Relaxed structures from a DFT study of rock-salt MgO with 1 Be for Mg in 16 formula units; (001) film clamped to the lattice of TiN

They can include metastable forms, forms that only their symmetry keeps from distorting, and reference structures, such as a clean host or a free molecule. Many lattices were held, and may come from another functional. Learned potentials proposed many of the starting structures, and made any amorphous part.

A crystal, started in the rock salt structure (BeMg15O16), relaxed in PBEsol while clamped as a (001) film:
{"group": "Cm", "cell": {"a": 8.385, "b": 11.869, "c": 7.266, "beta": 124.95}, "sites": [["Be", "2a", 0.32, 0.5, 0.0756], ["Mg", "2a", 0.0012, 0.5, 0.5118], ["Mg", "2a", 0.2452, 0, 0.0012], ["Mg", "2a", 0.4993, 0.5, 0.5092], ["Mg", "4b", 0.1168, 0.378, 0.2449], ["Mg", "4b", 0.1265, 0.1274, 0.2543], ["Mg", "4b", 0.2422, 0.2525, 0.9938], ["Mg", "4b", 0.3643, 0.3745, 0.7499], ["Mg", "4b", 0.3788, 0.1223, 0.7563], ["Mg", "4b", 0.4956, 0.2504, 0.5003], ["O", "2a", 0.2455, 0.5, 0.5011], ["O", "2a", 0.2462, 0, 0.5013], ["O", "2a", 0.4809, 0.5, 0.0076], ["O", "2a", 0.4889, 0, 0.0014], ["O", "4b", 0.1165, 0.1241, 0.749], ["O", "4b", 0.1172, 0.371, 0.7433], ["O", "4b", 0.243, 0.2508, 0.4955], ["O", "4b", 0.3667, 0.3858, 0.2361], ["O", "4b", 0.3672, 0.1267, 0.2472], ["O", "4b", 0.4957, 0.2498, 0.0005]]}

A crystal, started in the rock salt structure (BeMg15O16), relaxed in r2SCAN+rVV10 while clamped as a (001) film:
{"group": "Cm", "cell": {"a": 8.291, "b": 11.925, "c": 7.261, "beta": 124.48}, "sites": [["Be", "2a", 0.3263, 0.5, 0.0844], ["Mg", "2a", 0.0002, 0, 0.5114], ["Mg", "2a", 0.0013, 0.5, 0.5124], ["Mg", "2a", 0.2445, 0, 0.0017], ["Mg", "4b", 0.1162, 0.3782, 0.2443], ["Mg", "4b", 0.1272, 0.1281, 0.2547], ["Mg", "4b", 0.2414, 0.2524, 0.9924], ["Mg", "4b", 0.3638, 0.3743, 0.7493], ["Mg", "4b", 0.3787, 0.122, 0.7566], ["Mg", "4b", 0.4954, 0.2503, 0.5], ["O", "2a", 0.2453, 0.5, 0.5012], ["O", "2a", 0.2462, 0, 0.5015], ["O", "2a", 0.4816, 0.5, 0.0086], ["O", "2a", 0.4892, 0, 0.0014], ["O", "4b", 0.1155, 0.3696, 0.7403], ["O", "4b", 0.1165, 0.1238, 0.749], ["O", "4b", 0.2424, 0.251, 0.4941], ["O", "4b", 0.3669, 0.1268, 0.2463], ["O", "4b", 0.3675, 0.386, 0.2372], ["O", "4b", 0.4954, 0.2497, 0.0001]]}

A crystal, started in the rock salt structure (TiN), loosely relaxed in LDA with the lattice free:
{"group": "Fm-3m", "cell": {"a": 4.174}, "sites": [["N", "4b", 0, 0, 0.5], ["Ti", "4a", 0, 0, 0]]}

A crystal, started in the rock salt structure (BeMg15O16), relaxed in LDA while clamped as a (001) film:
{"group": "Cm", "cell": {"a": 8.26, "b": 11.786, "c": 7.196, "beta": 124.76}, "sites": [["Be", "2a", 0.3171, 0.5, 0.0744], ["Mg", "2a", 0.0011, 0.5, 0.5116], ["Mg", "2a", 0.245, 0, 0.0014], ["Mg", "2a", 0.4993, 0.5, 0.5091], ["Mg", "4b", 0.1171, 0.3779, 0.2451], ["Mg", "4b", 0.126, 0.1273, 0.254], ["Mg", "4b", 0.2423, 0.2524, 0.9939], ["Mg", "4b", 0.3647, 0.3746, 0.7501], ["Mg", "4b", 0.3785, 0.1223, 0.7562], ["Mg", "4b", 0.4955, 0.2504, 0.5002], ["O", "2a", 0.2457, 0.5, 0.5012], ["O", "2a", 0.246, 0, 0.5012], ["O", "2a", 0.4808, 0.5, 0.0074], ["O", "2a", 0.4909, 0, 0.0016], ["O", "4b", 0.1171, 0.124, 0.7493], ["O", "4b", 0.1171, 0.3708, 0.7432], ["O", "4b", 0.2431, 0.2508, 0.4954], ["O", "4b", 0.3666, 0.3857, 0.2365], ["O", "4b", 0.3674, 0.1265, 0.2472], ["O", "4b", 0.4958, 0.2498, 0.0006]]}
